Relaxed structures from a DFT study of SiCl4 adsorbed on bare C54-TiSi2(001)

They can include metastable forms and reference structures, such as a clean host or a free molecule. Learned potentials proposed many of the starting structures, and made any amorphous part.

A slab (4 Cl, 65 Si and 32 Ti atoms), relaxed in r2SCAN+rVV10 with the first 48 atoms held:
101
Lattice="12.5473 0 0 -1.763 12.492 0 0 0 27" pbc="T T F"
Si 4.962 0.254 5
Ti 2.242 0.781 5
Si 12.07 1.307 5
Si 9.447 1.816 5
Ti 6.727 2.342 5
Si 4.008 2.869 5
Si 1.384 3.377 5
Ti 11.212 3.904 5
Si 8.493 4.43 5
Si 5.869 4.939 5
Ti 3.15 5.465 5
Si 0.43 5.992 5
Si 10.354 6.5 5
Ti 7.635 7.027 5
Si 4.915 7.553 5
Si 2.292 8.062 5
Ti -0.428 8.588 5
Si 9.4 9.115 5
Si 6.776 9.623 5
Ti 4.057 10.15 5
Si 1.337 10.676 5
Si -1.286 11.184 5
Ti 8.542 11.711 5
Si 5.822 12.238 5
Ti 0 0 7.127
Si 9.828 0.527 7.127
Si 7.204 1.035 7.127
Ti 4.485 1.562 7.127
Si 1.765 2.088 7.127
Si 11.689 2.596 7.127
Ti 8.97 3.123 7.127
Si 6.25 3.65 7.127
Si 3.627 4.158 7.127
Ti 0.907 4.684 7.127
Si 10.735 5.211 7.127
Si 8.112 5.719 7.127
Ti 5.392 6.246 7.127
Si 2.673 6.773 7.127
Si 0.049 7.281 7.127
Ti 9.877 7.808 7.127
Si 7.157 8.334 7.127
Si 4.534 8.842 7.127
Ti 1.815 9.369 7.127
Si -0.905 9.896 7.127
Si 9.019 10.404 7.127
Ti 6.299 10.931 7.127
Si 3.58 11.457 7.127
Si 0.956 11.965 7.127
Ti 6.27 0 9.246
Si 8.077 2.031 9.241
Ti 2.697 3.125 9.25
Si 6.286 7.336 9.24
Ti 8.091 9.37 9.243
Si 3.539 0.581 9.291
Si 0.912 1.072 9.264
Ti 10.765 1.56 9.34
Si 5.426 2.548 9.309
Si -0.04 3.703 9.296
Si 9.879 4.189 9.275
Ti 7.182 4.68 9.345
Si 4.484 5.181 9.272
Si 1.853 5.666 9.296
Ti -0.882 6.243 9.251
Si 8.935 6.822 9.31
Ti 3.597 7.811 9.337
Si 0.903 8.296 9.265
Si 10.822 8.788 9.291
Si 5.353 9.95 9.287
Si 2.722 10.438 9.263
Si 9.878 11.421 9.262
Si 7.245 11.912 9.285
Ti 0.026 10.93 9.355
Si 7.718 3.113 11.335
Si 6.643 6.24 11.328
Si 11.284 0.043 11.394
Ti 8.603 0.719 11.389
Ti 0.38 2.394 11.397
Si 10.238 3.056 11.397
Ti 5.061 3.892 11.429
Ti 9.297 5.493 11.432
Si 4.123 6.322 11.388
Ti 1.435 6.973 11.399
Ti 5.756 8.642 11.389
Si 3.079 9.322 11.397
Si 0.568 9.407 11.399
Ti 10.414 10.101 11.389
Ti 2.182 11.758 11.388
Si -0.517 12.452 11.398
Si 5.859 1.173 11.475
Si 3.157 1.948 11.47
Si 2.302 4.305 11.473
Si -0.494 5.061 11.481
Si 11.213 7.422 11.469
Si 8.495 8.199 11.47
Si 7.67 10.554 11.461
Si 4.927 11.303 11.46
Cl 5.623 3.977 14.19
Cl 8.827 5.209 14.187
Cl 6.227 7.195 14.9
Si 6.947 5.317 15.018
Cl 7.153 4.778 16.952

A slab (4 Cl, 65 Si and 32 Ti atoms), relaxed in r2SCAN+rVV10 with the first 48 atoms held:
101
Lattice="12.5473 0 0 -1.763 12.492 0 0 0 27" pbc="T T F"
Si 4.962 0.254 5
Ti 2.242 0.781 5
Si 12.07 1.307 5
Si 9.447 1.816 5
Ti 6.727 2.342 5
Si 4.008 2.869 5
Si 1.384 3.377 5
Ti 11.212 3.904 5
Si 8.493 4.43 5
Si 5.869 4.939 5
Ti 3.15 5.465 5
Si 0.43 5.992 5
Si 10.354 6.5 5
Ti 7.635 7.027 5
Si 4.915 7.553 5
Si 2.292 8.062 5
Ti -0.428 8.588 5
Si 9.4 9.115 5
Si 6.776 9.623 5
Ti 4.057 10.15 5
Si 1.337 10.676 5
Si -1.286 11.184 5
Ti 8.542 11.711 5
Si 5.822 12.238 5
Ti 0 0 7.127
Si 9.828 0.527 7.127
Si 7.204 1.035 7.127
Ti 4.485 1.562 7.127
Si 1.765 2.088 7.127
Si 11.689 2.596 7.127
Ti 8.97 3.123 7.127
Si 6.25 3.65 7.127
Si 3.627 4.158 7.127
Ti 0.907 4.684 7.127
Si 10.735 5.211 7.127
Si 8.112 5.719 7.127
Ti 5.392 6.246 7.127
Si 2.673 6.773 7.127
Si 0.049 7.281 7.127
Ti 9.877 7.808 7.127
Si 7.157 8.334 7.127
Si 4.534 8.842 7.127
Ti 1.815 9.369 7.127
Si -0.905 9.896 7.127
Si 9.019 10.404 7.127
Ti 6.299 10.931 7.127
Si 3.58 11.457 7.127
Si 0.956 11.965 7.127
Ti 6.275 0.001 9.249
Ti 2.698 3.122 9.238
Ti -0.88 6.246 9.246
Ti 8.088 9.368 9.247
Si 3.536 0.579 9.292
Si 0.905 1.081 9.275
Ti 10.756 1.563 9.346
Si 8.063 2.053 9.262
Si 5.43 2.542 9.289
Si -0.033 3.693 9.313
Si 9.883 4.191 9.26
Si 4.484 5.179 9.262
Si 1.851 5.67 9.287
Si 8.934 6.824 9.29
Si 6.3 7.318 9.261
Ti 3.604 7.808 9.349
Si 0.905 8.302 9.264
Si 10.822 8.791 9.29
Si 5.354 9.949 9.291
Si 2.723 10.439 9.262
Ti 0.026 10.931 9.341
Si 9.883 11.422 9.259
Si 7.244 11.913 9.292
Ti 7.182 4.684 9.351
Si 11.274 0.029 11.38
Ti 8.597 0.731 11.389
Si 3.14 1.945 11.448
Si 10.239 3.089 11.385
Si 7.72 3.161 11.395
Ti 5.037 3.861 11.383
Si 2.283 4.325 11.434
Ti 9.339 5.515 11.389
Si 6.654 6.212 11.394
Si 4.139 6.288 11.401
Ti 1.443 6.979 11.39
Ti 5.758 8.638 11.39
Si 3.07 9.327 11.393
Si 0.555 9.418 11.396
Ti 10.419 10.102 11.392
Ti 2.174 11.754 11.393
Si -0.51 12.431 11.386
Si 5.84 1.181 11.472
Ti 0.391 2.393 11.461
Si -0.477 5.08 11.473
Si 11.247 7.439 11.461
Si 8.509 8.185 11.468
Si 7.674 10.541 11.473
Si 4.915 11.315 11.474
Cl 0.01 2.363 14.144
Cl 2.886 0.947 15.098
Cl 2.569 4.253 15.179
Si 1.629 2.489 15.422
Cl 0.864 2.37 17.289

A slab (4 Cl, 65 Si and 32 Ti atoms), relaxed in r2SCAN+rVV10 with the first 48 atoms held:
101
Lattice="12.5473 0 0 -1.763 12.492 0 0 0 27" pbc="T T F"
Si 4.962 0.254 5
Ti 2.242 0.781 5
Si 12.07 1.307 5
Si 9.447 1.816 5
Ti 6.727 2.342 5
Si 4.008 2.869 5
Si 1.384 3.377 5
Ti 11.212 3.904 5
Si 8.493 4.43 5
Si 5.869 4.939 5
Ti 3.15 5.465 5
Si 0.43 5.992 5
Si 10.354 6.5 5
Ti 7.635 7.027 5
Si 4.915 7.553 5
Si 2.292 8.062 5
Ti -0.428 8.588 5
Si 9.4 9.115 5
Si 6.776 9.623 5
Ti 4.057 10.15 5
Si 1.337 10.676 5
Si -1.286 11.184 5
Ti 8.542 11.711 5
Si 5.822 12.238 5
Ti 0 0 7.127
Si 9.828 0.527 7.127
Si 7.204 1.035 7.127
Ti 4.485 1.562 7.127
Si 1.765 2.088 7.127
Si 11.689 2.596 7.127
Ti 8.97 3.123 7.127
Si 6.25 3.65 7.127
Si 3.627 4.158 7.127
Ti 0.907 4.684 7.127
Si 10.735 5.211 7.127
Si 8.112 5.719 7.127
Ti 5.392 6.246 7.127
Si 2.673 6.773 7.127
Si 0.049 7.281 7.127
Ti 9.877 7.808 7.127
Si 7.157 8.334 7.127
Si 4.534 8.842 7.127
Ti 1.815 9.369 7.127
Si -0.905 9.896 7.127
Si 9.019 10.404 7.127
Ti 6.299 10.931 7.127
Si 3.58 11.457 7.127
Si 0.956 11.965 7.127
Ti 6.272 0 9.246
Ti 2.695 3.123 9.238
Ti -0.882 6.245 9.249
Ti 8.089 9.37 9.247
Si 3.541 0.575 9.287
Si 0.908 1.067 9.262
Si 8.056 2.056 9.261
Si 5.425 2.553 9.313
Si -0.039 3.703 9.289
Si 9.876 4.193 9.262
Ti 7.183 4.684 9.347
Si 4.487 5.165 9.273
Si 1.856 5.667 9.293
Si 8.932 6.825 9.291
Si 6.293 7.317 9.259
Ti 3.603 7.807 9.34
Si 0.905 8.299 9.262
Si 10.824 8.789 9.291
Si 5.354 9.947 9.29
Si 2.723 10.437 9.264
Ti 0.025 10.93 9.35
Si 9.876 11.421 9.261
Si 7.243 11.913 9.29
Ti 10.758 1.563 9.352
Si 11.283 0.033 11.394
Ti 8.6 0.731 11.389
Si 3.115 1.912 11.427
Ti 0.355 2.385 11.383
Si 10.218 3.085 11.396
Si 7.697 3.158 11.389
Si 2.251 4.306 11.444
Ti 9.342 5.516 11.389
Si 6.669 6.219 11.381
Si 4.141 6.307 11.38
Ti 1.453 6.982 11.395
Ti 5.759 8.636 11.392
Si 3.075 9.32 11.397
Si 0.56 9.411 11.394
Ti 10.418 10.1 11.39
Ti 2.187 11.759 11.391
Si -0.513 12.449 11.401
Si 5.869 1.165 11.474
Ti 4.999 3.856 11.46
Si -0.451 5.066 11.473
Si 11.259 7.424 11.473
Si 8.504 8.197 11.473
Si 7.668 10.551 11.469
Si 4.93 11.3 11.463
Cl 5.336 3.844 14.15
Cl 2.695 5.697 15.037
Cl 2.499 2.38 15.162
Si 3.695 3.983 15.399
Cl 4.437 4.012 17.277

A slab (4 Cl, 65 Si and 32 Ti atoms), relaxed in r2SCAN+rVV10 with the first 48 atoms held:
101
Lattice="12.5473 0 0 -1.763 12.492 0 0 0 27" pbc="T T F"
Si 4.962 0.254 5
Ti 2.242 0.781 5
Si 12.07 1.307 5
Si 9.447 1.816 5
Ti 6.727 2.342 5
Si 4.008 2.869 5
Si 1.384 3.377 5
Ti 11.212 3.904 5
Si 8.493 4.43 5
Si 5.869 4.939 5
Ti 3.15 5.465 5
Si 0.43 5.992 5
Si 10.354 6.5 5
Ti 7.635 7.027 5
Si 4.915 7.553 5
Si 2.292 8.062 5
Ti -0.428 8.588 5
Si 9.4 9.115 5
Si 6.776 9.623 5
Ti 4.057 10.15 5
Si 1.337 10.676 5
Si -1.286 11.184 5
Ti 8.542 11.711 5
Si 5.822 12.238 5
Ti 0 0 7.127
Si 9.828 0.527 7.127
Si 7.204 1.035 7.127
Ti 4.485 1.562 7.127
Si 1.765 2.088 7.127
Si 11.689 2.596 7.127
Ti 8.97 3.123 7.127
Si 6.25 3.65 7.127
Si 3.627 4.158 7.127
Ti 0.907 4.684 7.127
Si 10.735 5.211 7.127
Si 8.112 5.719 7.127
Ti 5.392 6.246 7.127
Si 2.673 6.773 7.127
Si 0.049 7.281 7.127
Ti 9.877 7.808 7.127
Si 7.157 8.334 7.127
Si 4.534 8.842 7.127
Ti 1.815 9.369 7.127
Si -0.905 9.896 7.127
Si 9.019 10.404 7.127
Ti 6.299 10.931 7.127
Si 3.58 11.457 7.127
Si 0.956 11.965 7.127
Ti 2.716 3.111 9.244
Si 6.297 7.32 9.248
Ti 8.072 9.382 9.223
Si 9.873 11.428 9.225
Ti 4.504 12.487 9.242
Si 3.54 0.568 9.287
Si 0.928 1.049 9.272
Si 8.057 2.045 9.279
Si 5.441 2.545 9.285
Si -0.021 3.63 9.288
Si 9.884 4.198 9.299
Ti 7.188 4.687 9.346
Si 4.494 5.18 9.254
Si 1.853 5.655 9.286
Ti -0.864 6.237 9.308
Si 8.932 6.825 9.312
Ti 3.59 7.805 9.348
Si 0.899 8.32 9.263
Si 10.806 8.837 9.252
Si 5.35 9.942 9.289
Si 2.727 10.44 9.256
Ti 0.04 10.92 9.303
Si 7.229 11.94 9.306
Ti 10.745 1.587 9.401
Si 11.274 0.019 11.301
Si 6.638 6.195 11.346
Si 11.136 7.66 11.346
Si 5.818 1.219 11.431
Si 3.178 1.924 11.443
Si 7.742 3.195 11.369
Ti 5.018 3.865 11.387
Si -0.313 4.829 11.385
Si 4.101 6.285 11.382
Ti 1.421 6.984 11.361
Si 8.48 8.227 11.432
Ti 5.785 8.63 11.393
Si 3.087 9.332 11.389
Si 0.547 9.455 11.392
Ti 10.361 10.132 11.385
Si 7.643 10.585 11.428
Si 4.943 11.27 11.443
Ti 2.194 11.752 11.396
Si -0.491 12.319 11.354
Ti 8.551 0.72 11.484
Ti 0.475 2.309 11.484
Si 2.3 4.316 11.459
Ti 9.369 5.567 11.548
Si 10.276 3.115 11.586
Cl 9.227 5.717 13.815
Si 10.475 2.485 13.887
Cl 9.225 0.707 13.989
Cl 0.01 1.871 14.006
Cl 10.217 3.204 15.793

A slab (4 Cl, 65 Si and 32 Ti atoms), relaxed in rev-vdW-DF2 with the first 48 atoms held:
101
Lattice="12.6175 0 0 -1.7729 12.5619 0 0 0 27.1512" pbc="T T F"
Si 4.99 0.255 5.028
Ti 2.255 0.785 5.028
Si 12.138 1.314 5.028
Si 9.5 1.826 5.028
Ti 6.765 2.355 5.028
Si 4.03 2.885 5.028
Si 1.392 3.396 5.028
Ti 11.275 3.926 5.028
Si 8.541 4.455 5.028
Si 5.902 4.967 5.028
Ti 3.168 5.496 5.028
Si 0.432 6.026 5.028
Si 10.412 6.536 5.028
Ti 7.678 7.066 5.028
Si 4.942 7.595 5.028
Si 2.305 8.107 5.028
Ti -0.43 8.636 5.028
Si 9.453 9.166 5.028
Si 6.814 9.677 5.028
Ti 4.08 10.207 5.028
Si 1.344 10.736 5.028
Si -1.293 11.247 5.028
Ti 8.59 11.777 5.028
Si 5.855 12.306 5.028
Ti 0 0 7.167
Si 9.883 0.53 7.167
Si 7.244 1.041 7.167
Ti 4.51 1.571 7.167
Si 1.775 2.1 7.167
Si 11.755 2.611 7.167
Ti 9.02 3.141 7.167
Si 6.285 3.67 7.167
Si 3.647 4.181 7.167
Ti 0.912 4.71 7.167
Si 10.795 5.24 7.167
Si 8.157 5.751 7.167
Ti 5.422 6.281 7.167
Si 2.688 6.811 7.167
Si 0.049 7.322 7.167
Ti 9.932 7.852 7.167
Si 7.197 8.381 7.167
Si 4.559 8.892 7.167
Ti 1.825 9.421 7.167
Si -0.91 9.951 7.167
Si 9.069 10.462 7.167
Ti 6.334 10.992 7.167
Si 3.6 11.521 7.167
Si 0.961 12.032 7.167
Ti 6.298 0.01 9.277
Si 3.565 0.568 9.336
Si 0.915 1.067 9.31
Si 8.111 2.075 9.279
Ti 2.704 3.136 9.305
Si -0.031 3.707 9.336
Si 9.946 4.189 9.329
Si 4.513 5.206 9.331
Si 1.863 5.71 9.329
Ti -0.869 6.271 9.298
Si 9.006 6.79 9.339
Si 6.33 7.365 9.34
Si 0.92 8.359 9.307
Si 10.873 8.836 9.332
Si 2.731 10.495 9.301
Si 9.93 11.51 9.315
Si 7.262 12.026 9.305
Ti 10.834 1.56 9.35
Si 5.437 2.583 9.357
Ti 7.207 4.732 9.443
Ti 3.625 7.855 9.387
Ti 8.15 9.414 9.355
Si 5.392 10 9.359
Ti 0.013 10.99 9.39
Ti 8.591 0.768 11.439
Ti 0.399 2.389 11.449
Si 10.318 2.951 11.431
Si 7.744 3.174 11.373
Si 4.167 6.371 11.432
Ti 1.428 7.036 11.437
Si 8.682 8.001 11.445
Si 3.085 9.348 11.413
Si 0.52 9.491 11.448
Ti 10.432 10.167 11.419
Si 7.607 10.835 11.418
Ti 2.233 11.808 11.448
Si 11.335 0.104 11.457
Si 5.862 1.224 11.496
Si 3.191 1.875 11.496
Ti 5.003 3.881 11.535
Si 2.226 4.413 11.479
Si -0.409 5.051 11.504
Ti 9.49 5.465 11.54
Si 11.31 7.51 11.51
Si 4.944 11.394 11.498
Si -0.486 12.496 11.456
Si 6.725 6.26 11.609
Ti 5.83 8.726 11.584
Cl 5.725 8.775 13.867
Cl 5.632 3.86 14.014
Cl 9.044 5.051 14.031
Si 6.91 5.688 13.984
Cl 6.707 6.25 15.978

A slab (4 Cl, 65 Si and 32 Ti atoms), relaxed in vdW-DF2 with the first 48 atoms held:
101
Lattice="12.8861 0 0 -1.8106 12.8293 0 0 0 27.729" pbc="T T F"
Si 5.096 0.261 5.135
Ti 2.303 0.802 5.135
Si 12.396 1.342 5.135
Si 9.702 1.865 5.135
Ti 6.909 2.405 5.135
Si 4.116 2.946 5.135
Si 1.421 3.468 5.135
Ti 11.515 4.009 5.135
Si 8.722 4.55 5.135
Si 6.028 5.072 5.135
Ti 3.235 5.613 5.135
Si 0.442 6.154 5.135
Si 10.634 6.676 5.135
Ti 7.841 7.217 5.135
Si 5.048 7.757 5.135
Si 2.354 8.28 5.135
Ti -0.44 8.82 5.135
Si 9.654 9.361 5.135
Si 6.959 9.883 5.135
Ti 4.166 10.424 5.135
Si 1.373 10.964 5.135
Si -1.321 11.486 5.135
Ti 8.773 12.027 5.135
Si 5.979 12.568 5.135
Ti 0 0 7.319
Si 10.093 0.541 7.319
Si 7.399 1.063 7.319
Ti 4.606 1.604 7.319
Si 1.813 2.144 7.319
Si 12.005 2.666 7.319
Ti 9.212 3.207 7.319
Si 6.419 3.749 7.319
Si 3.725 4.27 7.319
Ti 0.931 4.811 7.319
Si 11.025 5.352 7.319
Si 8.331 5.873 7.319
Ti 5.538 6.415 7.319
Si 2.745 6.956 7.319
Si 0.05 7.478 7.319
Ti 10.144 8.019 7.319
Si 7.35 8.559 7.319
Si 4.656 9.081 7.319
Ti 1.864 9.622 7.319
Si -0.929 10.163 7.319
Si 9.262 10.685 7.319
Ti 6.469 11.226 7.319
Si 3.677 11.766 7.319
Si 0.982 12.288 7.319
Si 10.079 4.344 9.445
Si 1.85 5.891 9.441
Si 2.723 10.758 9.44
Si 7.383 12.312 9.434
Si 3.639 0.629 9.487
Si 0.953 0.984 9.486
Ti 11.018 1.652 9.542
Ti 2.767 3.23 9.533
Si 0.083 3.725 9.469
Si 4.564 5.404 9.528
Si 9.185 7.041 9.493
Si 6.481 7.41 9.468
Ti 3.668 8.061 9.541
Ti 8.304 9.645 9.532
Si 5.621 10.136 9.469
Si 10.097 11.83 9.514
Si 8.229 2.117 9.578
Si 5.642 2.643 9.577
Ti 7.435 4.753 9.569
Ti 11.959 6.408 9.635
Si 0.876 8.543 9.586
Si 11.179 9.052 9.582
Ti 0.079 11.175 9.571
Ti 4.609 12.821 9.624
Si 11.468 3.903 11.437
Si 4.116 10.317 11.433
Ti 8.937 0.569 11.635
Ti 0.567 2.353 11.575
Ti 9.618 5.728 11.624
Si 6.765 6.221 11.595
Ti 1.57 7.004 11.635
Ti 6.087 8.756 11.575
Ti 10.463 10.498 11.632
Ti 2.285 12.15 11.606
Si 11.684 0.271 11.698
Si 8.921 3.189 11.715
Ti 4.976 4.079 11.667
Si 4.318 6.669 11.682
Si 1.572 9.626 11.738
Si -0.595 12.611 11.654
Si 3.248 1.8 11.773
Si 8.764 8.206 11.757
Si 5.743 1.606 11.852
Si 11.256 8.043 11.895
Si 2.463 3.962 12.219
Si 7.967 10.357 12.237
Si -0.69 6.015 12.525
Si 4.857 12.417 12.53
Cl 5.863 4.129 14.768
Cl 8.909 5.627 14.959
Cl 6.096 7.457 15.37
Si 6.972 5.624 15.697
Cl 7.032 5.224 17.71

A slab (4 Cl, 65 Si and 32 Ti atoms), relaxed in optB88-vdW with the first 48 atoms held:
101
Lattice="12.6778 0 0 -1.7814 12.6219 0 0 0 27.2808" pbc="T T F"
Si 5.014 0.257 5.052
Ti 2.265 0.789 5.052
Si 12.195 1.321 5.052
Si 9.545 1.835 5.052
Ti 6.797 2.366 5.052
Si 4.05 2.899 5.052
Si 1.398 3.412 5.052
Ti 11.329 3.945 5.052
Si 8.581 4.476 5.052
Si 5.93 4.99 5.052
Ti 3.183 5.522 5.052
Si 0.434 6.054 5.052
Si 10.462 6.568 5.052
Ti 7.714 7.1 5.052
Si 4.966 7.632 5.052
Si 2.316 8.146 5.052
Ti -0.433 8.677 5.052
Si 9.498 9.21 5.052
Si 6.847 9.723 5.052
Ti 4.099 10.256 5.052
Si 1.351 10.787 5.052
Si -1.299 11.3 5.052
Ti 8.631 11.833 5.052
Si 5.883 12.365 5.052
Ti 0 0 7.201
Si 9.93 0.532 7.201
Si 7.279 1.046 7.201
Ti 4.532 1.578 7.201
Si 1.783 2.11 7.201
Si 11.811 2.623 7.201
Ti 9.063 3.156 7.201
Si 6.315 3.688 7.201
Si 3.665 4.201 7.201
Ti 0.916 4.733 7.201
Si 10.847 5.265 7.201
Si 8.196 5.779 7.201
Ti 5.448 6.311 7.201
Si 2.701 6.843 7.201
Si 0.049 7.357 7.201
Ti 9.98 7.889 7.201
Si 7.231 8.421 7.201
Si 4.581 8.934 7.201
Ti 1.834 9.466 7.201
Si -0.914 9.999 7.201
Si 9.113 10.512 7.201
Ti 6.364 11.045 7.201
Si 3.617 11.576 7.201
Si 0.966 12.089 7.201
Ti 6.334 0.002 9.332
Si 8.17 2.058 9.333
Ti 2.725 3.156 9.338
Ti -0.891 6.308 9.34
Si 6.343 7.409 9.331
Ti 8.175 9.467 9.328
Si 3.579 0.593 9.376
Si 0.915 1.079 9.359
Ti 10.877 1.576 9.434
Si 5.475 2.572 9.402
Si -0.035 3.747 9.387
Si 9.974 4.229 9.37
Ti 7.256 4.728 9.434
Si 4.538 5.24 9.364
Si 1.864 5.718 9.389
Si 9.037 6.897 9.402
Ti 3.632 7.895 9.428
Si 0.919 8.387 9.359
Si 10.93 8.873 9.378
Si 5.415 10.059 9.378
Si 2.74 10.542 9.356
Si 9.989 11.545 9.354
Si 7.313 12.032 9.375
Ti 0.026 11.044 9.455
Si 7.805 3.143 11.447
Si 6.705 6.305 11.435
Si 11.391 0.031 11.512
Ti 8.691 0.725 11.476
Ti 0.382 2.42 11.485
Si 10.351 3.096 11.512
Ti 5.126 3.945 11.522
Ti 9.379 5.546 11.526
Si 4.16 6.386 11.495
Ti 1.451 7.045 11.487
Ti 5.816 8.732 11.476
Si 3.121 9.435 11.518
Si 0.585 9.498 11.519
Ti 10.527 10.203 11.47
Ti 2.199 11.885 11.469
Si -0.538 12.587 11.518
Si 5.909 1.176 11.598
Si 3.22 1.971 11.592
Si 2.323 4.319 11.607
Si -0.493 5.139 11.616
Si 11.305 7.49 11.593
Si 8.589 8.296 11.59
Si 7.747 10.645 11.589
Si 4.979 11.44 11.588
Cl 5.635 4.032 14.232
Cl 8.916 5.289 14.238
Cl 6.264 7.294 14.97
Si 6.994 5.392 15.068
Cl 7.2 4.835 17.018

The free adsorbate (4 Cl and 1 Si atoms), relaxed in optB88-vdW:
5
pbc="F F F"
Si 0 0 0
Cl -1.419 -0.748 -1.254
Cl 1.809 -0.021 -0.933
Cl -0.48 1.913 0.506
Cl 0.09 -1.144 1.681

A slab (4 Cl, 65 Si and 32 Ti atoms), relaxed in rev-vdW-DF2 with the first 48 atoms held:
101
Lattice="12.6175 0 0 -1.7729 12.5619 0 0 0 27.1512" pbc="T T F"
Si 4.99 0.255 5.028
Ti 2.255 0.785 5.028
Si 12.138 1.314 5.028
Si 9.5 1.826 5.028
Ti 6.765 2.355 5.028
Si 4.03 2.885 5.028
Si 1.392 3.396 5.028
Ti 11.275 3.926 5.028
Si 8.541 4.455 5.028
Si 5.902 4.967 5.028
Ti 3.168 5.496 5.028
Si 0.432 6.026 5.028
Si 10.412 6.536 5.028
Ti 7.678 7.066 5.028
Si 4.942 7.595 5.028
Si 2.305 8.107 5.028
Ti -0.43 8.636 5.028
Si 9.453 9.166 5.028
Si 6.814 9.677 5.028
Ti 4.08 10.207 5.028
Si 1.344 10.736 5.028
Si -1.293 11.247 5.028
Ti 8.59 11.777 5.028
Si 5.855 12.306 5.028
Ti 0 0 7.167
Si 9.883 0.53 7.167
Si 7.244 1.041 7.167
Ti 4.51 1.571 7.167
Si 1.775 2.1 7.167
Si 11.755 2.611 7.167
Ti 9.02 3.141 7.167
Si 6.285 3.67 7.167
Si 3.647 4.181 7.167
Ti 0.912 4.71 7.167
Si 10.795 5.24 7.167
Si 8.157 5.751 7.167
Ti 5.422 6.281 7.167
Si 2.688 6.811 7.167
Si 0.049 7.322 7.167
Ti 9.932 7.852 7.167
Si 7.197 8.381 7.167
Si 4.559 8.892 7.167
Ti 1.825 9.421 7.167
Si -0.91 9.951 7.167
Si 9.069 10.462 7.167
Ti 6.334 10.992 7.167
Si 3.6 11.521 7.167
Si 0.961 12.032 7.167
Ti 6.311 0.001 9.291
Si 3.565 0.561 9.336
Si 0.927 1.056 9.317
Ti 10.819 1.568 9.347
Si 8.123 2.071 9.303
Si 5.463 2.551 9.323
Ti 2.724 3.135 9.3
Si -0.02 3.674 9.318
Si 9.928 4.208 9.345
Si 4.525 5.193 9.294
Si 6.346 7.355 9.339
Si 0.909 8.375 9.327
Si 10.852 8.891 9.304
Ti 8.136 9.437 9.296
Si 2.729 10.5 9.286
Si 9.918 11.521 9.313
Si 7.274 12.007 9.337
Ti 7.213 4.72 9.383
Si 1.848 5.708 9.359
Ti -0.884 6.281 9.363
Si 8.993 6.837 9.371
Si 5.402 9.987 9.363
Ti 0.021 10.997 9.351
Ti 3.619 7.83 9.45
Si 11.321 0.14 11.446
Si 10.341 2.999 11.443
Si 7.751 3.223 11.411
Ti 5.045 3.86 11.415
Si -0.31 4.87 11.443
Si 6.652 6.178 11.449
Si 11.182 7.716 11.416
Si 3.106 9.405 11.387
Si 0.523 9.568 11.441
Ti 10.396 10.202 11.443
Si -0.493 12.415 11.441
Ti 8.625 0.778 11.457
Si 5.839 1.213 11.506
Si 3.176 1.905 11.507
Ti 0.433 2.357 11.461
Si 2.322 4.36 11.525
Si 4.067 6.275 11.545
Ti 1.362 7.057 11.5
Si 8.552 8.171 11.484
Ti 5.859 8.7 11.539
Si 7.664 10.707 11.481
Si 4.989 11.362 11.513
Ti 2.217 11.805 11.451
Ti 9.458 5.525 11.622
Si 3.906 6.833 13.776
Cl 9.424 5.538 13.89
Cl 1.828 7.383 14.121
Cl 5.141 8.6 14.103
Cl 4.382 5.574 15.347

A slab (4 Cl, 65 Si and 32 Ti atoms), relaxed in vdW-DF2 with the first 48 atoms held:
101
Lattice="12.8861 0 0 -1.8106 12.8293 0 0 0 27.729" pbc="T T F"
Si 5.096 0.261 5.135
Ti 2.303 0.802 5.135
Si 12.396 1.342 5.135
Si 9.702 1.865 5.135
Ti 6.909 2.405 5.135
Si 4.116 2.946 5.135
Si 1.421 3.468 5.135
Ti 11.515 4.009 5.135
Si 8.722 4.55 5.135
Si 6.028 5.072 5.135
Ti 3.235 5.613 5.135
Si 0.442 6.154 5.135
Si 10.634 6.676 5.135
Ti 7.841 7.217 5.135
Si 5.048 7.757 5.135
Si 2.354 8.28 5.135
Ti -0.44 8.82 5.135
Si 9.654 9.361 5.135
Si 6.959 9.883 5.135
Ti 4.166 10.424 5.135
Si 1.373 10.964 5.135
Si -1.321 11.486 5.135
Ti 8.773 12.027 5.135
Si 5.979 12.568 5.135
Ti 0 0 7.319
Si 10.093 0.541 7.319
Si 7.399 1.063 7.319
Ti 4.606 1.604 7.319
Si 1.813 2.144 7.319
Si 12.005 2.666 7.319
Ti 9.212 3.207 7.319
Si 6.419 3.749 7.319
Si 3.725 4.27 7.319
Ti 0.931 4.811 7.319
Si 11.025 5.352 7.319
Si 8.331 5.873 7.319
Ti 5.538 6.415 7.319
Si 2.745 6.956 7.319
Si 0.05 7.478 7.319
Ti 10.144 8.019 7.319
Si 7.35 8.559 7.319
Si 4.656 9.081 7.319
Ti 1.864 9.622 7.319
Si -0.929 10.163 7.319
Si 9.262 10.685 7.319
Ti 6.469 11.226 7.319
Si 3.677 11.766 7.319
Si 0.982 12.288 7.319
Si 4.535 5.356 9.449
Si 3.793 0.503 9.485
Si 0.849 1.094 9.474
Si 8.384 2.124 9.469
Si 5.43 2.689 9.477
Si -0.022 3.773 9.466
Ti 7.35 4.826 9.52
Si 1.892 5.833 9.534
Ti -0.906 6.415 9.528
Si 9.227 6.937 9.537
Si 6.51 7.446 9.515
Si 0.926 8.608 9.509
Si 11.048 9.062 9.483
Ti 8.328 9.639 9.51
Si 5.523 10.199 9.527
Si 2.863 10.643 9.473
Ti 0.028 11.231 9.52
Si 7.406 12.273 9.469
Ti 6.451 0.019 9.602
Ti 11.049 1.599 9.552
Ti 2.759 3.191 9.607
Si 10.073 4.28 9.605
Ti 3.701 8.003 9.62
Si 10.2 11.815 9.553
Si 2.292 0.696 11.375
Si 6.956 2.542 11.373
Ti 8.847 0.793 11.63
Ti 0.373 2.434 11.628
Ti 4.962 4.075 11.582
Si -0.538 4.834 11.6
Si 6.907 6.223 11.642
Ti 1.293 7.226 11.616
Si 11.459 7.899 11.618
Si 8.776 8.199 11.626
Ti 6.088 8.84 11.646
Si 2.899 9.455 11.627
Ti 10.512 10.342 11.619
Si 7.951 11.207 11.614
Ti 2.471 11.97 11.627
Si 11.812 0.121 11.727
Si 10.306 3.049 11.706
Si 0.39 9.806 11.657
Si 1.958 4.711 11.8
Si 4.487 6.629 11.85
Si 5.45 11.367 11.767
Ti 9.761 5.717 11.892
Si 6.301 0.515 12.566
Si 2.925 2.735 12.565
Si 4.176 7.092 14.121
Cl 9.627 5.683 14.195
Cl 2.089 7.598 14.512
Cl 5.418 8.841 14.529
Cl 4.696 5.692 15.585
